Relaxed surfaces of CdSbP (C2)

Miller indices refer to the conventional cell with roughly a = 4.8 Å, b = 11.7 Å, c = 6.3 Å, beta = 111.1°. A slab's termination, or an adsorbate's site, needn't be the most stable one. Unless it was free, the lattice is the bulk crystal's, which may come from another functional.

A (001) slab with N added as an adsorbate (Cd16NP16Sb16, net moment 0.9 μB), relaxed in RPBE with the first 34 atoms held:
49
Lattice="9.7804 0 0 0 11.8722 0 0 0 26.326" pbc="T T F"
Cd 1.249 3.634 6.593
Cd 6.14 3.634 6.593
Sb 3.249 1.924 7.587
Sb 8.139 1.924 7.587
Sb 0.636 8.082 7.575
Sb 5.526 8.082 7.575
P 4.163 4.32 8.046
P 9.053 4.32 8.046
P 1.978 10.219 8.003
P 6.869 10.219 8.003
Cd 2.287 6.175 8.908
Cd 7.178 6.175 8.908
Cd 0.07 11.596 9.108
Cd 4.96 11.596 9.108
P 0.497 4.264 9.913
P 5.388 4.264 9.913
P 2.951 10.147 10.006
P 7.841 10.147 10.006
Sb 1.728 1.994 10.073
Sb 6.618 1.994 10.073
Sb 4.273 7.927 10.175
Sb 9.163 7.927 10.175
Cd 3.745 3.382 11.855
Cd 8.635 3.382 11.855
Cd 1.341 9.318 11.971
Cd 6.232 9.318 11.971
Sb 0.813 1.991 13.651
Sb 5.704 1.991 13.651
P 2.135 4.21 13.82
P 7.025 4.21 13.82
Sb 3.358 7.93 13.753
Sb 8.248 7.93 13.753
P 4.588 10.2 13.913
P 9.479 10.2 13.913
Cd 2.747 0.138 14.532
Cd 5.01 5.688 14.722
Cd 7.638 0.159 14.967
Cd 0.226 5.828 14.996
P 8.047 4.257 15.803
P 3.054 4.369 15.831
P 5.787 10.224 15.797
P 0.842 10.278 15.812
Sb 9.348 2.097 16.244
Sb 6.632 7.846 16.2
Sb 2.057 8.045 16.346
Sb 4.536 2.294 16.412
N 3.181 0.827 16.672
Cd 8.768 9.307 17.243
Cd 3.59 10.575 17.168

A (001) slab with O added as an adsorbate (Cd16OP16Sb16), relaxed in RPBE with the first 34 atoms held:
49
Lattice="9.7804 0 0 0 11.8722 0 0 0 26.326" pbc="T T F"
Cd 1.249 3.634 6.593
Cd 6.14 3.634 6.593
Sb 3.249 1.924 7.587
Sb 8.139 1.924 7.587
Sb 0.636 8.082 7.575
Sb 5.526 8.082 7.575
P 4.163 4.32 8.046
P 9.053 4.32 8.046
P 1.978 10.219 8.003
P 6.869 10.219 8.003
Cd 2.287 6.175 8.908
Cd 7.178 6.175 8.908
Cd 0.07 11.596 9.108
Cd 4.96 11.596 9.108
P 0.497 4.264 9.913
P 5.388 4.264 9.913
P 2.951 10.147 10.006
P 7.841 10.147 10.006
Sb 1.728 1.994 10.073
Sb 6.618 1.994 10.073
Sb 4.273 7.927 10.175
Sb 9.163 7.927 10.175
Cd 3.745 3.382 11.855
Cd 8.635 3.382 11.855
Cd 1.341 9.318 11.971
Cd 6.232 9.318 11.971
Sb 0.813 1.991 13.651
Sb 5.704 1.991 13.651
P 2.135 4.21 13.82
P 7.025 4.21 13.82
Sb 3.358 7.93 13.753
Sb 8.248 7.93 13.753
P 4.588 10.2 13.913
P 9.479 10.2 13.913
Cd 5.143 5.802 14.627
Cd 2.786 0.231 14.91
Cd 7.69 0.225 14.873
Cd 0.145 5.648 14.867
P 3.332 4.279 15.726
P 7.964 4.258 15.837
P 0.942 10.261 15.763
P 5.797 10.273 15.785
Sb 9.322 2.126 16.244
Sb 4.493 2.036 16.294
Sb 1.833 7.862 16.26
Sb 6.759 7.91 16.267
O 2.449 4.846 16.854
Cd 8.735 9.675 17.233
Cd 3.832 9.572 17.25

A (001) slab with O added as an adsorbate (Cd16OP16Sb16), relaxed in RPBE with the first 34 atoms held:
49
Lattice="9.7804 0 0 0 11.8722 0 0 0 26.326" pbc="T T F"
Cd 1.249 3.634 6.593
Cd 6.14 3.634 6.593
Sb 3.249 1.924 7.587
Sb 8.139 1.924 7.587
Sb 0.636 8.082 7.575
Sb 5.526 8.082 7.575
P 4.163 4.32 8.046
P 9.053 4.32 8.046
P 1.978 10.219 8.003
P 6.869 10.219 8.003
Cd 2.287 6.175 8.908
Cd 7.178 6.175 8.908
Cd 0.07 11.596 9.108
Cd 4.96 11.596 9.108
P 0.497 4.264 9.913
P 5.388 4.264 9.913
P 2.951 10.147 10.006
P 7.841 10.147 10.006
Sb 1.728 1.994 10.073
Sb 6.618 1.994 10.073
Sb 4.273 7.927 10.175
Sb 9.163 7.927 10.175
Cd 3.745 3.382 11.855
Cd 8.635 3.382 11.855
Cd 1.341 9.318 11.971
Cd 6.232 9.318 11.971
Sb 0.813 1.991 13.651
Sb 5.704 1.991 13.651
P 2.135 4.21 13.82
P 7.025 4.21 13.82
Sb 3.358 7.93 13.753
Sb 8.248 7.93 13.753
P 4.588 10.2 13.913
P 9.479 10.2 13.913
Cd 7.857 0.384 14.662
Cd 0.122 5.646 14.709
Cd 5.006 5.637 14.728
Cd 2.759 0.226 15.012
P 3.103 4.259 15.824
P 8.006 4.288 15.814
P 0.85 10.214 15.823
P 5.59 9.866 15.883
Sb 1.682 7.782 16.198
Sb 4.472 2.133 16.257
Sb 9.386 2.179 16.253
Sb 6.803 7.596 16.266
O 6.616 11.006 16.267
Cd 8.522 9.698 17.158
Cd 3.552 9.492 17.364

A (001) slab with O added as an adsorbate (Cd16OP16Sb16), relaxed in RPBE with the first 34 atoms held:
49
Lattice="9.7804 0 0 0 11.8722 0 0 0 26.326" pbc="T T F"
Cd 1.249 3.634 6.593
Cd 6.14 3.634 6.593
Sb 3.249 1.924 7.587
Sb 8.139 1.924 7.587
Sb 0.636 8.082 7.575
Sb 5.526 8.082 7.575
P 4.163 4.32 8.046
P 9.053 4.32 8.046
P 1.978 10.219 8.003
P 6.869 10.219 8.003
Cd 2.287 6.175 8.908
Cd 7.178 6.175 8.908
Cd 0.07 11.596 9.108
Cd 4.96 11.596 9.108
P 0.497 4.264 9.913
P 5.388 4.264 9.913
P 2.951 10.147 10.006
P 7.841 10.147 10.006
Sb 1.728 1.994 10.073
Sb 6.618 1.994 10.073
Sb 4.273 7.927 10.175
Sb 9.163 7.927 10.175
Cd 3.745 3.382 11.855
Cd 8.635 3.382 11.855
Cd 1.341 9.318 11.971
Cd 6.232 9.318 11.971
Sb 0.813 1.991 13.651
Sb 5.704 1.991 13.651
P 2.135 4.21 13.82
P 7.025 4.21 13.82
Sb 3.358 7.93 13.753
Sb 8.248 7.93 13.753
P 4.588 10.2 13.913
P 9.479 10.2 13.913
Cd 2.735 0.114 14.416
Cd 5.001 5.674 14.724
Cd 0.213 5.767 14.903
Cd 7.663 0.191 14.951
P 3.09 4.295 15.841
P 8.037 4.263 15.816
P 5.81 10.248 15.788
P 0.875 10.286 15.8
Sb 9.352 2.112 16.247
Sb 6.653 7.867 16.216
Sb 2.041 8.022 16.34
Sb 4.646 2.305 16.41
O 3.345 0.767 16.533
Cd 3.605 10.454 17.113
Cd 8.78 9.361 17.227

A (001) slab with O added as an adsorbate (Cd16OP16Sb16), relaxed in RPBE with the first 34 atoms held:
49
Lattice="9.7804 0 0 0 11.8722 0 0 0 26.326" pbc="T T F"
Cd 1.249 3.634 6.593
Cd 6.14 3.634 6.593
Sb 3.249 1.924 7.587
Sb 8.139 1.924 7.587
Sb 0.636 8.082 7.575
Sb 5.526 8.082 7.575
P 4.163 4.32 8.046
P 9.053 4.32 8.046
P 1.978 10.219 8.003
P 6.869 10.219 8.003
Cd 2.287 6.175 8.908
Cd 7.178 6.175 8.908
Cd 0.07 11.596 9.108
Cd 4.96 11.596 9.108
P 0.497 4.264 9.913
P 5.388 4.264 9.913
P 2.951 10.147 10.006
P 7.841 10.147 10.006
Sb 1.728 1.994 10.073
Sb 6.618 1.994 10.073
Sb 4.273 7.927 10.175
Sb 9.163 7.927 10.175
Cd 3.745 3.382 11.855
Cd 8.635 3.382 11.855
Cd 1.341 9.318 11.971
Cd 6.232 9.318 11.971
Sb 0.813 1.991 13.651
Sb 5.704 1.991 13.651
P 2.135 4.21 13.82
P 7.025 4.21 13.82
Sb 3.358 7.93 13.753
Sb 8.248 7.93 13.753
P 4.588 10.2 13.913
P 9.479 10.2 13.913
Cd 0.071 5.603 14.67
Cd 5.016 5.674 14.714
Cd 2.79 0.228 14.927
Cd 7.705 0.243 14.913
P 5.89 10.228 15.743
P 3.106 4.29 15.821
P 7.973 4.267 15.835
P 0.908 10.258 15.769
Sb 1.739 7.846 16.216
Sb 6.763 7.831 16.244
Sb 9.345 2.144 16.25
Sb 4.447 2.152 16.251
Cd 8.738 9.585 17.272
Cd 4.046 9.915 17.35
O 2.681 8.442 17.875

A (001) slab with CO added as an adsorbate (CCd16OP16Sb16), relaxed in RPBE with the first 34 atoms held:
50
Lattice="9.7804 0 0 0 11.8722 0 0 0 26.326" pbc="T T F"
Cd 1.249 3.634 6.593
Cd 6.14 3.634 6.593
Sb 3.249 1.924 7.587
Sb 8.139 1.924 7.587
Sb 0.636 8.082 7.575
Sb 5.526 8.082 7.575
P 4.163 4.32 8.046
P 9.053 4.32 8.046
P 1.978 10.219 8.003
P 6.869 10.219 8.003
Cd 2.287 6.175 8.908
Cd 7.178 6.175 8.908
Cd 0.07 11.596 9.108
Cd 4.96 11.596 9.108
P 0.497 4.264 9.913
P 5.388 4.264 9.913
P 2.951 10.147 10.006
P 7.841 10.147 10.006
Sb 1.728 1.994 10.073
Sb 6.618 1.994 10.073
Sb 4.273 7.927 10.175
Sb 9.163 7.927 10.175
Cd 3.745 3.382 11.855
Cd 8.635 3.382 11.855
Cd 1.341 9.318 11.971
Cd 6.232 9.318 11.971
Sb 0.813 1.991 13.651
Sb 5.704 1.991 13.651
P 2.135 4.21 13.82
P 7.025 4.21 13.82
Sb 3.358 7.93 13.753
Sb 8.248 7.93 13.753
P 4.588 10.2 13.913
P 9.479 10.2 13.913
Cd 0.135 5.672 14.734
Cd 5.013 5.66 14.711
Cd 2.804 0.232 14.897
Cd 7.674 0.226 14.935
P 3.109 4.28 15.822
P 8.004 4.282 15.821
P 5.794 10.246 15.789
P 0.923 10.264 15.781
Sb 4.447 2.142 16.249
Sb 9.338 2.141 16.247
Sb 6.714 7.857 16.238
Sb 1.876 7.889 16.253
Cd 8.729 9.549 17.22
Cd 3.831 9.644 17.291
C 3.414 10.887 19.708
O 2.645 11.468 20.318

A (001) slab with CO added as an adsorbate (CCd16OP16Sb16), relaxed in RPBE with the first 34 atoms held:
50
Lattice="9.7804 0 0 0 11.8722 0 0 0 26.326" pbc="T T F"
Cd 1.249 3.634 6.593
Cd 6.14 3.634 6.593
Sb 3.249 1.924 7.587
Sb 8.139 1.924 7.587
Sb 0.636 8.082 7.575
Sb 5.526 8.082 7.575
P 4.163 4.32 8.046
P 9.053 4.32 8.046
P 1.978 10.219 8.003
P 6.869 10.219 8.003
Cd 2.287 6.175 8.908
Cd 7.178 6.175 8.908
Cd 0.07 11.596 9.108
Cd 4.96 11.596 9.108
P 0.497 4.264 9.913
P 5.388 4.264 9.913
P 2.951 10.147 10.006
P 7.841 10.147 10.006
Sb 1.728 1.994 10.073
Sb 6.618 1.994 10.073
Sb 4.273 7.927 10.175
Sb 9.163 7.927 10.175
Cd 3.745 3.382 11.855
Cd 8.635 3.382 11.855
Cd 1.341 9.318 11.971
Cd 6.232 9.318 11.971
Sb 0.813 1.991 13.651
Sb 5.704 1.991 13.651
P 2.135 4.21 13.82
P 7.025 4.21 13.82
Sb 3.358 7.93 13.753
Sb 8.248 7.93 13.753
P 4.588 10.2 13.913
P 9.479 10.2 13.913
Cd 5.285 5.958 14.512
Cd 2.831 0.274 14.636
Cd 0.138 5.741 14.86
Cd 7.609 0.116 14.986
P 3.542 4.134 15.525
P 8.002 4.273 15.812
P 5.677 10.251 15.874
P 0.667 10.78 15.884
Sb 9.282 2.08 16.223
Sb 4.529 1.926 16.296
Sb 6.729 7.926 16.293
Sb 2.176 7.25 16.489
Cd 3.182 9.99 16.745
Cd 9.387 8.673 16.934
C 2.814 5.057 16.999
O 2.826 4.671 18.139
